Relaxed point defects in Y3InO6 (R-3)

Each is one defect in a periodic cell, named by the atoms that it adds and removes. Nearby atoms may have rearranged, and its site needn't be the most stable one. Unless it was free, the lattice is the bulk crystal's, which may come from another functional.

One O vacancy (In6O35Y18), loosely relaxed in r2SCAN:
59
Lattice="4.7601 -8.2447 0 -4.7601 -8.2447 0 0 0 -11.0646" pbc="T T T"
O -1.147 -12.511 -10.292
O 1.901 -11.212 -10.308
O -0.789 -9.227 -10.293
O 0.59 -1.466 -9.828
Y 1.432 -3.58 -9.676
O 3.073 -7.972 -9.595
Y 0.861 -7.677 -9.641
O -3.746 -6.878 -9.579
Y -2.351 -5.143 -9.623
In -0.013 -10.975 -9.208
Y 3.32 -10.056 -8.833
Y -2.481 -8.561 -8.824
O 1.629 -5.685 -8.768
O -0.618 -3.918 -8.751
Y -0.908 -14.262 -8.741
O -1.036 -6.8 -8.742
O -1.958 -10.765 -8.156
O 0.746 -12.71 -8.109
O 1.131 -9.453 -8.149
In 0.013 -5.48 -7.376
O -0.768 -14.73 -6.572
O 3.623 -9.8 -6.623
O -2.858 -8.48 -6.617
Y 0.892 -13.2 -5.967
Y -2.35 -10.668 -5.98
Y 1.468 -9.162 -5.99
O 0.648 -7.056 -6.004
O -1.643 -5.273 -6.003
O 1.034 -4.206 -5.954
In 0.006 -0.021 -5.533
O -1.024 -12.322 -5.07
O -0.621 -9.476 -5.072
Y -1.442 -7.383 -5.138
Y 2.359 -5.855 -5.068
Y -0.871 -3.31 -5.079
O 1.66 -11.244 -5.03
O 2.845 -8.065 -4.453
O -3.587 -6.725 -4.454
O 0.766 -1.773 -4.443
In -0.016 -11.035 -3.685
O -1.07 -7.042 -2.956
O 2.028 -5.788 -2.853
O -0.745 -3.788 -2.915
O 0.602 -12.623 -2.278
O -1.652 -10.809 -2.274
O 0.996 -9.741 -2.296
Y 2.364 -8.019 -2.304
Y -3.163 -6.403 -2.321
Y 0.863 -2.169 -2.247
In 0.051 -5.518 -1.826
O -3.076 -8.457 -1.463
Y -1.458 -12.844 -1.366
Y 2.352 -11.371 -1.397
O 3.696 -9.583 -1.445
Y -0.882 -8.829 -1.383
O 0.767 -7.3 -0.769
O 1.159 -3.966 -0.776
O -1.872 -5.301 -0.747
In -0.137 -16.135 -0.154

One O vacancy (In6O35Y18, charge -2), loosely relaxed in r2SCAN:
59
Lattice="4.7601 -8.2447 0 -4.7601 -8.2447 0 0 0 -11.0646" pbc="T T T"
O 1.889 -11.226 -10.26
O -0.8 -9.246 -10.276
O -1.138 -12.507 -10.221
Y 0.864 -7.677 -9.685
Y -2.343 -5.168 -9.673
Y 1.426 -3.585 -9.692
O 0.594 -1.483 -9.723
O 3.071 -7.976 -9.519
O -3.735 -6.889 -9.47
In -0.014 -10.977 -9.174
Y 3.319 -10.072 -8.832
Y -2.469 -8.576 -8.805
O -1.02 -6.806 -8.761
O 1.619 -5.685 -8.783
O -0.63 -3.946 -8.765
Y -0.922 -14.258 -8.71
O 1.12 -9.443 -8.161
O 0.753 -12.722 -8.1
O -1.957 -10.774 -8.132
In 0.019 -5.49 -7.366
O 3.627 -9.81 -6.64
O -2.876 -8.475 -6.616
O -0.827 -14.723 -6.547
Y 0.875 -13.205 -5.965
Y -2.374 -10.67 -5.965
Y 1.447 -9.151 -6.003
O 0.636 -7.057 -6.01
O -1.656 -5.269 -6.013
O 1.026 -4.195 -5.969
In 4.737 -8.258 -5.527
O -1.039 -12.301 -5.111
O 1.622 -11.247 -5.113
O -0.628 -9.481 -5.13
Y -1.469 -7.386 -5.132
Y -0.888 -3.288 -5.082
Y 2.353 -5.858 -4.942
O 2.801 -8.165 -4.483
O -3.628 -6.704 -4.485
O 0.775 -1.741 -4.441
In -0.018 -11.027 -3.71
O -1.351 -7.312 -2.975
O 2.996 -5.981 -2.853
O -0.967 -3.438 -2.94
O 0.631 -12.561 -2.283
O -1.67 -10.774 -2.331
O 0.983 -9.732 -2.335
Y 2.414 -8.014 -2.266
Y -3.257 -6.43 -2.297
In 0.109 -5.511 -2.337
Y 0.816 -2.151 -2.202
Y 2.313 -11.353 -1.376
Y -0.893 -8.822 -1.396
Y -1.417 -12.778 -1.337
O 3.678 -9.537 -1.278
O -3.13 -8.486 -1.335
O 0.812 -7.378 -0.791
O -1.921 -5.311 -0.808
O 1.21 -3.885 -0.784
In -0.144 -16.073 -0.085

One O vacancy (In6O35Y18, charge -1, atomic moments summing to 0.7 μB), loosely relaxed in r2SCAN:
59
Lattice="4.7601 -8.2447 0 -4.7601 -8.2447 0 0 0 -11.0646" pbc="T T T"
O 1.893 -11.215 -10.28
O -0.789 -9.238 -10.28
O -1.139 -12.509 -10.24
O 0.594 -1.484 -9.763
Y 0.862 -7.673 -9.665
Y 1.431 -3.584 -9.687
O 3.072 -7.97 -9.564
Y -2.345 -5.151 -9.646
O -3.741 -6.883 -9.525
In -0.01 -10.974 -9.179
Y 3.324 -10.063 -8.833
Y -2.477 -8.574 -8.816
O -1.029 -6.803 -8.752
O 1.624 -5.684 -8.769
O -0.622 -3.932 -8.759
Y -0.914 -14.26 -8.721
O 1.129 -9.441 -8.157
O 0.756 -12.717 -8.102
O -1.958 -10.774 -8.145
In 0.014 -5.484 -7.371
O -0.791 -14.726 -6.563
O 3.628 -9.802 -6.634
O -2.87 -8.475 -6.62
Y 0.888 -13.2 -5.964
Y -2.362 -10.666 -5.978
Y 1.464 -9.156 -6
O 0.644 -7.056 -6.004
O -1.648 -5.274 -6.009
O 1.03 -4.203 -5.956
In -0.005 -0.019 -5.533
O -1.03 -12.311 -5.1
O 1.638 -11.242 -5.079
O -0.619 -9.485 -5.118
Y -1.458 -7.394 -5.141
Y -0.885 -3.292 -5.084
Y 2.359 -5.859 -5.024
O 2.834 -8.112 -4.469
O -3.615 -6.713 -4.47
O 0.776 -1.757 -4.443
In -0.019 -11.034 -3.705
O -1.212 -7.238 -2.978
O -0.885 -3.556 -2.926
O 2.45 -5.859 -2.82
O 0.619 -12.608 -2.294
O -1.66 -10.788 -2.309
O 0.987 -9.75 -2.314
Y 2.383 -8.032 -2.295
Y -3.172 -6.423 -2.318
Y 0.838 -2.157 -2.221
In 0.075 -5.51 -2.049
Y 2.328 -11.36 -1.387
Y -0.893 -8.833 -1.392
O -3.106 -8.47 -1.387
Y -1.416 -12.794 -1.339
O 3.684 -9.554 -1.34
O 0.784 -7.332 -0.792
O -1.88 -5.306 -0.775
O 1.181 -3.943 -0.792
In -0.141 -16.101 -0.122

One interstitial O atom (In6O37Y18), loosely relaxed in r2SCAN:
61
Lattice="4.7601 -8.2447 0 -4.7601 -8.2447 0 0 0 -11.0646" pbc="T T T"
O -1.219 -12.465 -10.279
O 1.962 -11.233 -10.321
O -0.817 -9.28 -10.3
Y 1.324 -3.707 -9.775
O 0.591 -1.571 -9.77
O 3.089 -7.995 -9.717
Y 0.847 -7.707 -9.663
O -3.766 -6.961 -9.663
Y -2.353 -5.215 -9.658
In 0.102 -11.004 -9.338
Y -0.925 -14.289 -8.795
Y 3.317 -10.091 -8.779
O 1.6 -5.738 -8.781
O -0.669 -3.972 -8.751
Y -2.467 -8.619 -8.743
O -1.056 -6.842 -8.745
O 0.743 -12.778 -8.198
O 1.229 -9.428 -8.198
O -2.482 -10.881 -8.02
O -1.134 -10.36 -7.694
In -0.027 -5.49 -7.363
O -0.824 -14.708 -6.629
O 3.58 -9.785 -6.602
O -2.924 -8.445 -6.569
Y 0.822 -13.172 -6.004
Y 1.384 -9.141 -6.005
O 0.576 -7.05 -6.014
O -1.712 -5.252 -6.02
O 0.961 -4.203 -5.904
Y -2.411 -10.639 -5.797
In 4.694 -8.225 -5.532
O 1.59 -11.221 -5.078
Y -1.515 -7.341 -5.106
Y 2.296 -5.84 -5.09
Y -0.946 -3.295 -5.093
O -1.067 -12.32 -5.019
O -0.665 -9.404 -4.944
O 2.783 -8.038 -4.468
O -3.682 -6.669 -4.462
O 0.678 -1.733 -4.413
In -0.015 -10.995 -3.661
O -1.202 -7.037 -2.935
O 1.871 -5.739 -2.921
O -0.818 -3.749 -2.932
O 0.585 -12.537 -2.271
O -1.705 -10.774 -2.311
O 0.989 -9.699 -2.257
Y 2.369 -7.925 -2.286
Y -3.344 -6.384 -2.296
Y 0.828 -2.194 -2.28
In -0.053 -5.527 -1.884
O -0.67 -14.94 -1.383
Y -1.508 -12.864 -1.421
Y 2.335 -11.343 -1.419
O 3.699 -9.553 -1.41
Y -0.931 -8.8 -1.411
O -3.149 -8.471 -1.402
O 0.712 -7.27 -0.772
O -1.942 -5.303 -0.77
O 1.084 -3.991 -0.834
In 4.731 -8.241 -0.018

One interstitial O atom (In6O37Y18, charge +2), loosely relaxed in r2SCAN:
61
Lattice="4.7601 -8.2447 0 -4.7601 -8.2447 0 0 0 -11.0646" pbc="T T T"
O -1.13 -12.515 -10.32
O -0.697 -9.275 -10.289
O 1.995 -11.224 -10.25
O -3.53 -6.982 -9.807
O 3.17 -8.043 -9.715
Y 0.922 -7.84 -9.683
Y -2.177 -5.164 -9.701
Y 1.518 -3.545 -9.655
O 0.7 -1.531 -9.643
Y -0.62 -14.319 -9.177
In 0.072 -11.034 -9.189
O -0.837 -6.811 -8.76
Y 3.369 -10.108 -8.724
Y -2.325 -8.578 -8.746
O -0.481 -3.979 -8.732
O 1.872 -5.738 -8.395
O 0.863 -12.863 -8.21
O -1.842 -10.762 -8.131
O 1.2 -9.491 -8.117
O 2.874 -5.338 -7.356
In -0.082 -5.49 -7.255
O 3.72 -6.509 -6.901
O 3.625 -9.766 -6.555
O -2.912 -8.461 -6.607
Y 0.881 -13.159 -6
Y -2.358 -10.699 -5.968
Y 1.449 -9.119 -5.947
O 0.582 -7.043 -5.931
O -1.707 -5.283 -5.933
O 0.937 -4.179 -5.903
In 0.018 -0.113 -5.401
O -1.042 -12.373 -5.089
O 1.613 -11.239 -5.104
O -0.657 -9.481 -5.082
Y -1.499 -7.398 -5.053
Y 2.244 -5.811 -4.974
Y -0.919 -3.308 -5.015
O 2.878 -7.974 -4.451
O -3.734 -6.694 -4.513
O 0.787 -1.816 -4.417
In -0.011 -11.013 -3.696
O -1.177 -7.042 -2.914
O 1.886 -5.725 -2.852
O -0.775 -3.757 -2.881
O 0.625 -12.548 -2.319
O -1.645 -10.784 -2.318
O 1.031 -9.676 -2.33
Y -3.317 -6.385 -2.278
Y 0.894 -2.253 -2.274
Y 2.426 -7.925 -2.238
In -0.016 -5.515 -1.807
Y -1.461 -12.852 -1.427
Y 2.331 -11.331 -1.397
O 3.744 -9.581 -1.403
Y -0.88 -8.813 -1.421
O -3.102 -8.513 -1.438
O -0.619 -14.936 -1.264
O -1.916 -5.281 -0.786
O 0.768 -7.277 -0.736
O 1.15 -3.974 -0.71
In -4.69 -8.349 -0.045

One interstitial O atom (In6O37Y18, charge +1, atomic moments summing to 0.9 μB), loosely relaxed in r2SCAN:
61
Lattice="4.7601 -8.2447 0 -4.7601 -8.2447 0 0 0 -11.0646" pbc="T T T"
O -1.24 -12.455 -10.291
O 1.987 -11.226 -10.334
O -0.838 -9.275 -10.26
Y 1.293 -3.751 -9.835
O 3.107 -8.013 -9.689
Y 0.856 -7.707 -9.664
O -3.762 -6.949 -9.662
Y -2.349 -5.19 -9.677
O 0.647 -1.57 -9.699
In 0.119 -11.015 -9.403
Y -0.924 -14.28 -8.794
Y 3.304 -10.095 -8.758
Y -2.465 -8.521 -8.758
O -1.047 -6.817 -8.761
O 1.605 -5.735 -8.789
O -0.663 -3.965 -8.759
O 0.735 -12.759 -8.209
O 1.175 -9.46 -8.194
O -2.53 -10.986 -7.966
O -1.224 -10.539 -7.704
In -0.022 -5.474 -7.365
O -0.811 -14.697 -6.635
O 3.582 -9.769 -6.603
O -2.893 -8.482 -6.585
Y 0.83 -13.163 -6.003
Y 1.399 -9.124 -5.996
O 0.584 -7.035 -6.029
O -1.704 -5.242 -6.027
O 0.971 -4.181 -5.914
Y -2.436 -10.617 -5.691
In 4.697 -8.211 -5.535
O 1.592 -11.21 -5.086
Y -1.5 -7.325 -5.101
Y 2.308 -5.84 -5.09
Y -0.959 -3.287 -5.09
O -1.064 -12.309 -5.019
O -0.655 -9.4 -4.967
O 2.789 -8.028 -4.465
O -3.667 -6.673 -4.475
O 0.653 -1.71 -4.398
In -0.001 -10.986 -3.661
O -1.204 -7.054 -2.932
O 1.875 -5.748 -2.924
O -0.815 -3.745 -2.939
O 0.587 -12.54 -2.283
O -1.711 -10.761 -2.337
O 0.99 -9.697 -2.251
Y 2.372 -7.929 -2.281
Y -3.347 -6.388 -2.298
Y 0.824 -2.185 -2.274
In -0.056 -5.537 -1.901
Y -1.502 -12.859 -1.452
O -0.67 -14.942 -1.364
Y 2.339 -11.348 -1.435
O 3.706 -9.559 -1.369
Y -0.932 -8.801 -1.403
O -3.15 -8.471 -1.367
O 1.079 -3.993 -0.869
O 0.71 -7.274 -0.763
O -1.939 -5.304 -0.779
In 4.73 -8.237 -0.006

Y in place of one In atom (In5O36Y19), loosely relaxed in r2SCAN:
60
Lattice="4.7601 -8.2447 0 -4.7601 -8.2447 0 0 0 -11.0646" pbc="T T T"
O -1.142 -12.534 -10.305
O 1.907 -11.213 -10.303
O -0.763 -9.234 -10.303
O 3.111 -8.013 -9.684
Y 0.885 -7.694 -9.666
O -3.737 -6.933 -9.672
Y -2.347 -5.165 -9.661
Y 1.462 -3.63 -9.661
O 0.625 -1.541 -9.677
In 0 -10.993 -9.233
Y -0.883 -14.278 -8.787
Y 3.288 -10.116 -8.791
Y -2.401 -8.583 -8.791
O -1.021 -6.809 -8.781
O 1.651 -5.726 -8.771
O -0.625 -3.953 -8.777
O 0.771 -12.743 -8.15
O -1.901 -10.782 -8.149
O 1.133 -9.451 -8.15
In 0.001 -5.496 -7.399
O -0.787 -14.662 -6.616
O 3.569 -9.839 -6.618
O -2.78 -8.48 -6.617
Y 0.88 -13.161 -5.978
Y -2.317 -10.672 -5.973
Y 1.438 -9.146 -5.975
O 0.624 -7.041 -6.018
O -1.65 -5.264 -6.024
O 1.025 -4.184 -6.015
Y -4.758 -8.244 -5.533
O -1.023 -12.305 -5.05
Y -1.437 -7.343 -5.09
Y 2.318 -5.816 -5.092
Y -0.878 -3.329 -5.087
O 1.652 -11.225 -5.04
O -0.622 -9.449 -5.047
O 2.784 -8.009 -4.448
O -3.567 -6.649 -4.445
O 0.787 -1.827 -4.448
In 0.001 -10.993 -3.666
O -1.132 -7.039 -2.915
O 1.903 -5.707 -2.916
O -0.77 -3.746 -2.914
O 0.628 -12.535 -2.288
O -1.649 -10.763 -2.293
O 1.023 -9.68 -2.283
Y 2.403 -7.906 -2.273
Y -3.285 -6.372 -2.273
Y 0.886 -2.212 -2.278
In 0.001 -5.497 -1.832
O -0.623 -14.947 -1.388
Y -1.46 -12.859 -1.404
Y 2.349 -11.324 -1.402
O 3.739 -9.556 -1.392
Y -0.884 -8.796 -1.398
O -3.11 -8.476 -1.381
O 0.765 -7.255 -0.763
O -1.904 -5.276 -0.761
O 1.144 -3.956 -0.76
In -4.759 -8.244 0

Y in place of one In atom (In5O36Y19, charge +2), loosely relaxed in r2SCAN:
60
Lattice="4.7601 -8.2447 0 -4.7601 -8.2447 0 0 0 -11.0646" pbc="T T T"
O -1.146 -12.513 -10.317
O 1.886 -11.216 -10.256
O -0.808 -9.237 -10.263
O 3.035 -8.003 -9.915
Y 0.82 -7.703 -9.652
O -3.728 -6.946 -9.705
O 0.619 -1.525 -9.702
Y -2.349 -5.16 -9.602
Y 1.447 -3.613 -9.641
In -0.031 -11.002 -9.19
Y -0.924 -14.321 -8.984
Y 3.256 -10.016 -8.941
O 1.628 -5.722 -8.791
Y -2.437 -8.582 -8.726
O -1.049 -6.796 -8.707
O -0.661 -3.845 -8.621
O 0.663 -12.855 -8.114
O -1.928 -10.789 -8.122
O 1.164 -9.5 -8.116
In 0.04 -5.484 -7.378
O 3.567 -8.496 -7.056
O 3.708 -7.012 -6.842
O -2.797 -8.523 -6.512
Y 1.033 -13.061 -5.983
Y -2.278 -10.715 -5.965
Y 1.439 -9.034 -5.966
O -1.591 -5.309 -5.981
O 0.628 -7.012 -5.945
O 1.075 -4.234 -5.942
O 1.842 -11.142 -5.179
Y -4.642 -8.249 -5.246
O -0.928 -12.413 -5.135
O -0.568 -9.493 -5.064
Y -1.404 -7.37 -5.056
Y 2.312 -5.853 -4.967
Y -0.795 -3.544 -4.887
O -3.569 -6.551 -4.465
O 0.71 -1.934 -4.455
O 2.818 -8.026 -4.372
In 0.067 -11.001 -3.697
O -1.129 -7.049 -2.901
O 1.882 -5.708 -2.866
O -0.777 -3.828 -2.811
O -1.644 -10.8 -2.377
O 0.666 -12.522 -2.338
O 1.03 -9.703 -2.276
Y -3.244 -6.343 -2.252
Y 2.398 -7.923 -2.19
Y 0.902 -2.266 -2.225
In -0.002 -5.543 -1.732
O -3.109 -8.505 -1.47
O -0.586 -14.929 -1.409
Y -1.438 -12.848 -1.416
Y 2.336 -11.333 -1.35
O 3.75 -9.596 -1.386
Y -0.893 -8.84 -1.4
O 0.715 -7.297 -0.736
O -1.916 -5.285 -0.691
O 1.159 -3.967 -0.729
In -4.698 -8.249 -0.066

Y in place of one In atom (In5O36Y19, charge -2), loosely relaxed in r2SCAN:
60
Lattice="4.7601 -8.2447 0 -4.7601 -8.2447 0 0 0 -11.0646" pbc="T T T"
In 4.752 -8.257 -11.018
O -1.103 -12.578 -10.288
O 1.902 -11.162 -10.291
O -0.824 -9.267 -10.29
Y 0.883 -7.716 -9.667
Y -2.369 -5.169 -9.667
Y 1.464 -3.63 -9.666
O 3.124 -8.015 -9.594
O -3.744 -6.967 -9.582
O 0.597 -1.538 -9.585
In -0.008 -11.003 -9.244
Y -0.894 -14.281 -8.781
Y 3.27 -10.131 -8.78
Y -2.4 -8.602 -8.778
O -1.033 -6.826 -8.759
O -0.638 -3.959 -8.754
O 1.65 -5.733 -8.743
O 0.782 -12.743 -8.144
O -1.909 -10.818 -8.143
O 1.103 -9.449 -8.145
In -0.008 -5.507 -7.391
O -0.798 -14.674 -6.62
O 3.567 -9.852 -6.621
O -2.791 -8.481 -6.617
Y 0.882 -13.187 -5.988
Y -2.347 -10.677 -5.99
Y 1.442 -9.14 -5.991
O 0.62 -7.037 -5.993
O -1.65 -5.288 -6.003
O 1.004 -4.199 -5.987
Y 4.751 -8.254 -5.581
O -1.041 -12.31 -5.155
O -0.624 -9.455 -5.151
O 1.642 -11.241 -5.144
Y -1.441 -7.356 -5.051
Y 2.314 -5.825 -5.053
Y -0.895 -3.343 -5.054
O 2.804 -8.033 -4.492
O -3.598 -6.681 -4.492
O 0.769 -1.809 -4.493
In -0.009 -11.002 -3.774
O -1.2 -7.146 -2.89
O 2.01 -5.719 -2.892
O -0.83 -3.654 -2.893
O 0.56 -12.558 -2.458
O -1.641 -10.718 -2.461
O 1.054 -9.737 -2.444
Y 2.438 -7.923 -2.285
Y -3.326 -6.417 -2.284
Y 0.864 -2.177 -2.283
Y -1.449 -12.812 -1.445
Y 2.28 -11.352 -1.446
Y -0.856 -8.852 -1.446
O -0.628 -14.959 -1.329
O 3.723 -9.564 -1.336
O -3.121 -8.491 -1.325
In -0.009 -5.508 -1.327
O 0.967 -7.731 -0.724
O -2.431 -5.242 -0.72
O 1.434 -3.544 -0.72

One interstitial Y atom (In6O36Y19, charge +1), loosely relaxed in r2SCAN:
61
Lattice="4.7601 -8.2447 0 -4.7601 -8.2447 0 0 0 -11.0646" pbc="T T T"
In -4.758 -8.244 -10.901
O -1.223 -12.383 -10.428
O 1.82 -11.354 -10.426
O -0.59 -9.237 -10.427
Y 0.975 -7.651 -9.718
Y -2.355 -5.26 -9.716
Y 1.381 -3.574 -9.718
In 0.002 -10.994 -9.334
O 3.206 -7.992 -9.345
O -3.764 -7.023 -9.328
O 0.559 -1.473 -9.341
Y -0.951 -14.01 -8.966
Y 3.09 -10.305 -8.964
Y -2.137 -8.665 -8.966
O -0.935 -6.833 -8.909
O 1.627 -5.635 -8.897
O -0.691 -4.018 -8.9
O 0.789 -12.691 -8.242
O -1.864 -10.827 -8.241
O 1.077 -9.46 -8.241
In 0.001 -5.496 -7.471
Y -4.752 -8.245 -7.383
O -0.822 -14.588 -6.794
O 3.525 -9.908 -6.794
O -2.692 -8.481 -6.792
O 0.605 -7.047 -6.123
O -1.645 -5.245 -6.13
O 1.043 -4.201 -6.116
Y 0.883 -13.132 -6.049
Y -2.295 -10.682 -6.05
Y 1.416 -9.161 -6.048
Y -1.459 -7.337 -5.179
Y 2.328 -5.843 -5.18
Y -0.862 -3.312 -5.181
O -1.026 -12.312 -5.107
O 1.662 -11.223 -5.094
O -0.627 -9.443 -5.099
O 2.684 -8.025 -4.576
O -3.529 -6.557 -4.578
O 0.848 -1.909 -4.577
In -4.758 -8.245 -4.032
In 0.002 -10.993 -3.73
O -1.18 -7.043 -2.965
O 1.935 -5.744 -2.966
O -0.748 -3.698 -2.966
O 0.595 -12.577 -2.355
O -1.668 -10.714 -2.361
O 1.078 -9.686 -2.35
Y 2.437 -7.912 -2.234
Y -3.306 -6.396 -2.232
Y 0.877 -2.179 -2.231
In 0.002 -5.496 -1.914
Y -1.494 -12.826 -1.486
Y 2.338 -11.374 -1.484
Y -0.839 -8.783 -1.485
O -0.655 -14.87 -1.06
O 3.691 -9.622 -1.067
O -3.023 -8.483 -1.05
O 0.816 -7.23 -0.809
O -1.906 -5.331 -0.808
O 1.097 -3.927 -0.808

One interstitial Y atom (In6O36Y19, charge -1), loosely relaxed in r2SCAN:
61
Lattice="4.7601 -8.2447 0 -4.7601 -8.2447 0 0 0 -11.0646" pbc="T T T"
In -4.756 -8.243 -10.907
O -1.219 -12.372 -10.422
O 1.811 -11.357 -10.42
O -0.589 -9.24 -10.415
Y 0.967 -7.658 -9.727
Y -2.358 -5.249 -9.729
Y 1.393 -3.575 -9.734
O 3.185 -7.996 -9.392
O -3.754 -7.002 -9.372
O 0.575 -1.488 -9.383
In 0.002 -10.992 -9.315
Y -0.939 -14.042 -8.996
Y 3.112 -10.279 -8.996
Y -2.17 -8.656 -8.983
O -0.945 -6.824 -8.95
O -0.678 -4.012 -8.951
O 1.627 -5.643 -8.947
O 0.795 -12.691 -8.248
O -1.869 -10.829 -8.243
O 1.078 -9.456 -8.247
In 0.004 -5.492 -7.515
Y 4.759 -8.244 -7.259
O -0.879 -14.511 -6.856
O 3.489 -9.995 -6.853
O -2.615 -8.472 -6.836
O 0.581 -7.049 -6.188
O -1.629 -5.222 -6.184
O 1.058 -4.227 -6.166
Y 0.886 -13.124 -6.026
Y -2.281 -10.695 -6.024
Y 1.406 -9.169 -6.024
Y -1.465 -7.306 -5.172
Y 2.311 -5.88 -5.173
Y -0.827 -3.312 -5.175
O -1.019 -12.322 -5.077
O 1.663 -11.22 -5.071
O -0.633 -9.449 -5.078
In 4.751 -8.241 -4.375
O 2.333 -8.019 -4.402
O -3.353 -6.292 -4.421
O 0.996 -2.179 -4.424
In 0.005 -10.992 -3.694
O -1.133 -7.078 -2.951
O 1.942 -5.688 -2.953
O -0.795 -3.719 -2.957
O 0.572 -12.563 -2.296
O -1.642 -10.698 -2.3
O 1.076 -9.718 -2.282
Y -3.34 -6.425 -2.252
Y 0.872 -2.132 -2.252
Y 2.471 -7.93 -2.243
In 0.004 -5.496 -1.919
Y -1.508 -12.813 -1.478
Y 2.339 -11.395 -1.476
Y -0.822 -8.775 -1.472
O -0.663 -14.858 -1.038
O 3.691 -9.639 -1.045
O -3.007 -8.478 -1.027
O 0.823 -7.22 -0.798
O -1.9 -5.342 -0.803
O 1.087 -3.924 -0.805

One interstitial Y atom (In6O36Y19, atomic moments summing to 0.7 μB), loosely relaxed in r2SCAN:
61
Lattice="4.7601 -8.2447 0 -4.7601 -8.2447 0 0 0 -11.0646" pbc="T T T"
In -4.757 -8.244 -10.906
O -1.216 -12.391 -10.42
O 1.823 -11.345 -10.419
O -0.6 -9.238 -10.419
Y 0.973 -7.659 -9.727
Y -2.361 -5.254 -9.726
Y 1.389 -3.572 -9.729
O 3.199 -7.996 -9.363
O 0.567 -1.477 -9.355
In 0.002 -10.993 -9.329
O -3.762 -7.015 -9.344
Y -0.947 -14.028 -8.962
Y 3.101 -10.292 -8.962
Y -2.151 -8.66 -8.961
O -0.941 -6.828 -8.942
O 1.627 -5.642 -8.931
O -0.683 -4.014 -8.935
O 0.789 -12.69 -8.244
O -1.865 -10.828 -8.243
O 1.077 -9.46 -8.243
In 0.001 -5.496 -7.506
Y -4.755 -8.245 -7.302
O -0.85 -14.55 -6.801
O 3.508 -9.952 -6.802
O -2.651 -8.476 -6.799
O 0.585 -7.046 -6.169
O -1.634 -5.227 -6.173
O 1.052 -4.219 -6.158
Y 0.889 -13.116 -6.031
Y -2.282 -10.697 -6.03
Y 1.401 -9.163 -6.029
Y -1.453 -7.311 -5.17
Y 2.303 -5.853 -5.172
Y -0.842 -3.329 -5.172
O -1.023 -12.317 -5.086
O 1.663 -11.219 -5.076
O -0.632 -9.444 -5.08
O 2.46 -8.013 -4.473
O -3.406 -6.371 -4.476
O 0.947 -2.105 -4.477
In -4.757 -8.244 -4.292
In 0.003 -10.993 -3.703
O -1.145 -7.063 -2.955
O 1.933 -5.704 -2.958
O -0.782 -3.72 -2.957
O 0.582 -12.564 -2.312
O -1.651 -10.709 -2.317
O 1.074 -9.704 -2.308
Y 2.454 -7.921 -2.256
Y -3.322 -6.408 -2.257
Y 0.875 -2.159 -2.257
In 0.002 -5.497 -1.91
Y -1.501 -12.823 -1.48
Y 2.339 -11.381 -1.479
Y -0.832 -8.779 -1.48
O -0.655 -14.879 -1.08
O 3.7 -9.618 -1.087
O -3.031 -8.479 -1.071
O 0.826 -7.228 -0.806
O -1.909 -5.34 -0.806
O 1.09 -3.92 -0.806

Y in place of one O atom (In6O35Y19, charge -2, atomic moments summing to 0.6 μB), loosely relaxed in r2SCAN:
60
Lattice="4.7601 -8.2447 0 -4.7601 -8.2447 0 0 0 -11.0646" pbc="T T T"
O -1.191 -12.487 -10.283
O 1.843 -11.164 -10.243
O -1.087 -9.322 -10.222
O 0.443 -1.36 -9.696
Y 1.39 -3.463 -9.612
O 2.964 -7.956 -9.456
Y 0.762 -7.738 -9.474
O -3.787 -6.83 -9.474
Y -2.416 -5.107 -9.55
In -0.126 -10.975 -9.201
Y 3.235 -10.035 -8.764
Y -0.98 -14.219 -8.748
Y -2.601 -8.537 -8.728
O -1.132 -6.793 -8.746
O 1.624 -5.638 -8.681
O -0.673 -3.859 -8.675
O 1.027 -9.521 -8.174
O 0.696 -12.658 -8.093
O -2.04 -10.8 -8.085
In -0.002 -5.492 -7.407
O -0.82 -14.711 -6.647
O 3.549 -9.811 -6.583
O -2.878 -8.526 -6.541
O 0.57 -7.201 -6.256
O -1.634 -5.316 -6.115
Y 0.891 -13.303 -6.007
Y 1.352 -9.312 -6.01
Y -2.351 -10.818 -5.933
O 1.034 -4.384 -5.892
In -0.061 -0.108 -5.318
Y -1.379 -7.541 -5.229
Y 2.367 -6.051 -5.165
Y -0.91 -3.34 -5.222
O -1.001 -12.477 -5.093
O 1.611 -11.377 -5.099
O -0.655 -9.643 -5.131
O 0.788 -2.097 -4.551
O 2.25 -8.196 -4.443
O -2.989 -6.254 -4.191
In -0.01 -11.19 -3.704
O -0.486 -7.406 -3.126
O -1.028 -3.593 -3.004
O 2.918 -6.022 -2.93
Y 0.233 -14.971 -2.756
Y -1.598 -5.625 -2.673
O -1.761 -10.813 -2.54
Y 1.789 -7.946 -2.382
Y 0.686 -2.024 -2.386
O 0.637 -12.774 -2.204
O 0.774 -9.929 -2.197
O -3.162 -8.231 -1.866
O 3.501 -9.363 -1.577
Y -1.628 -12.636 -1.353
Y -1.125 -8.958 -1.36
Y 2.263 -11.193 -1.298
O 1.327 -3.152 -0.672
In 0.463 -5.5 -0.6
O -1.755 -5.149 -0.591
O 0.578 -7.782 -0.532
In 4.438 -7.848 -0.023
